Relaxed surfaces of Mg3P2O8 (P21/c)

Miller indices refer to the conventional cell with roughly a = 5.9 Å, b = 4.7 Å, c = 10.2 Å, beta = 90.6°. A slab's termination, or an adsorbate's site, needn't be the most stable one. Unless it was free, the lattice is the bulk crystal's, which may come from another functional.

A (100) slab (12 Mg, 32 O and 8 P atoms), relaxed in r2SCAN:
52
Lattice="4.7349 0 0 0 10.1979 0 0 0 25.4345" pbc="T T F"
O 3.216 1.974 7.226
O 3.886 7.073 7.226
P 2.666 1.065 8.289
O 3.947 4.696 8.251
P 4.436 6.164 8.289
O 3.155 9.795 8.251
O 1.135 1.125 8.425
Mg 4.663 2.824 8.36
O 1.232 6.224 8.425
Mg 2.439 7.923 8.36
O 3.402 1.607 9.618
O 3.7 6.706 9.618
Mg 4.691 0.006 9.74
Mg 2.412 5.104 9.74
O 1.114 3.462 9.956
O 1.253 8.561 9.956
O 3.602 4.022 11.064
O 3.5 9.121 11.064
O 1.439 0.445 11.216
P 0.386 4.11 11.206
O 0.928 5.544 11.216
P 1.982 9.209 11.206
Mg 2.425 2.245 11.32
Mg 4.678 7.344 11.32
O 0.917 3.272 12.373
O 1.451 8.371 12.373
O 3.284 1.764 13.062
O 3.818 6.863 13.062
Mg 0.057 2.791 14.115
Mg 2.31 7.89 14.115
P 2.753 0.927 14.228
O 3.807 4.591 14.219
P 4.349 6.026 14.228
O 3.296 9.69 14.219
O 1.235 1.014 14.37
O 1.133 6.113 14.37
O 3.482 1.574 15.479
O 3.621 6.673 15.479
Mg 2.323 5.031 15.694
Mg 0.044 10.13 15.694
O 1.034 3.429 15.817
O 1.333 8.528 15.817
O 3.503 3.912 17.01
O 3.6 9.011 17.01
Mg 2.296 2.212 17.074
P 0.298 3.971 17.145
Mg 0.072 7.311 17.074
P 2.069 9.07 17.145
O 1.58 0.34 17.184
O 0.788 5.439 17.184
O 0.848 3.062 18.209
O 1.519 8.161 18.209

A (10-2) slab (18 Mg, 48 O and 12 P atoms), relaxed in r2SCAN:
78
Lattice="4.7349 0 0 0 15.6765 0 0 0 24.5477" pbc="T T F"
O 3.843 4.206 7.1
O 3.259 12.044 7.1
O 1.251 1.929 7.382
O 1.116 9.768 7.382
Mg 2.471 0.386 7.83
Mg 4.631 8.224 7.83
O 3.8 6.559 8.029
O 3.302 14.397 8.029
Mg 2.364 3.445 8.23
P 4.368 5.12 8.169
Mg 0.003 11.283 8.23
P 2.734 12.959 8.169
O 1.159 5.16 8.306
O 1.208 12.998 8.306
O 3.667 1.734 8.509
O 3.435 9.572 8.509
P 0.443 1.652 8.685
P 1.925 9.49 8.685
O 0.896 0.212 9.032
O 1.471 8.05 9.032
O 3.654 4.652 9.514
O 3.448 12.49 9.514
Mg 2.326 6.331 9.612
Mg 0.041 14.169 9.612
O 0.956 2.689 9.687
O 1.412 10.527 9.687
O 3.295 7.495 11.001
O 3.807 15.334 11.001
Mg 4.659 3.71 11.123
Mg 2.443 11.548 11.123
O 1.262 5.458 11.17
O 1.106 13.296 11.17
O 3.815 2.051 11.886
O 3.287 9.889 11.886
P 4.357 0.633 12.06
P 2.746 8.472 12.06
O 1.14 0.584 12.201
O 1.227 8.422 12.201
O 3.507 5.008 12.346
Mg 0 6.715 12.274
O 3.595 12.847 12.346
Mg 2.367 14.554 12.274
P 1.989 4.959 12.488
P 0.378 12.797 12.488
O 1.448 3.542 12.662
O 0.919 11.38 12.662
O 3.629 0.134 13.378
Mg 2.292 1.883 13.425
O 3.473 7.973 13.378
Mg 0.076 9.721 13.425
O 1.44 5.935 13.547
O 0.928 13.773 13.547
O 3.323 2.903 14.861
Mg 2.408 7.1 14.935
O 3.779 10.742 14.861
Mg 4.694 14.938 14.935
O 1.287 0.941 15.034
O 1.081 8.779 15.034
O 3.264 5.38 15.516
O 3.839 13.219 15.516
P 2.81 3.94 15.863
P 4.292 11.779 15.863
O 1.3 3.859 16.039
O 1.068 11.697 16.039
O 3.527 0.432 16.241
O 3.576 8.271 16.241
Mg 4.732 2.147 16.318
Mg 2.371 9.985 16.318
P 2.001 0.472 16.379
P 0.367 8.31 16.379
O 0.935 6.872 16.519
O 1.433 14.71 16.519
Mg 0.104 5.207 16.718
Mg 2.264 13.045 16.718
O 3.619 3.663 17.166
O 3.484 11.501 17.166
O 1.476 1.387 17.448
O 0.891 9.225 17.448

A (10-1) slab (12 Mg, 32 O and 8 P atoms), relaxed in r2SCAN:
52
Lattice="4.7349 0 0 0 11.8353 0 0 0 24.8736" pbc="T T F"
O 3.88 4.972 7.038
O 3.908 7.533 7.471
P 4.406 6.147 7.829
O 1.207 6.114 7.99
O 1.291 2.757 8.055
Mg 2.422 4.478 8.307
Mg 2.404 7.498 8.81
Mg 2.49 1.423 8.947
O 3.697 2.897 9.141
O 3.678 5.923 9.283
P 0.469 2.891 9.369
O 3.141 9.175 9.677
O 3.221 11.694 9.736
O 0.884 1.588 10.127
O 0.979 4.147 10.057
P 2.64 10.427 10.385
O 1.219 7.323 10.541
O 1.121 10.475 10.517
Mg 4.646 5.585 11.03
Mg 4.655 8.818 11.143
Mg 4.727 0.242 11.289
O 3.457 7.286 11.802
O 3.379 10.403 11.782
P 1.938 7.265 11.948
O 3.745 1.73 12.24
O 3.776 4.291 12.308
O 1.408 5.977 12.565
O 1.378 8.537 12.634
P 4.305 3.002 12.926
O 1.089 2.981 13.072
O 1.012 11.7 13.092
Mg 2.36 10.025 13.585
Mg 2.288 1.449 13.731
Mg 2.279 4.682 13.844
O 3.586 2.944 14.333
O 3.489 11.628 14.357
P 0.273 11.676 14.489
O 3.251 8.679 14.747
O 3.346 6.12 14.816
O 0.854 10.408 15.137
O 0.774 1.092 15.196
P 2.836 7.376 15.504
O 1.311 4.344 15.591
O 1.33 7.37 15.733
Mg 0.123 8.844 15.926
Mg 0.037 2.769 16.063
Mg 0.055 5.789 16.567
O 3.658 7.51 16.818
O 3.574 4.153 16.883
P 2.039 4.12 17.045
O 1.541 2.734 17.403
O 1.513 5.295 17.836
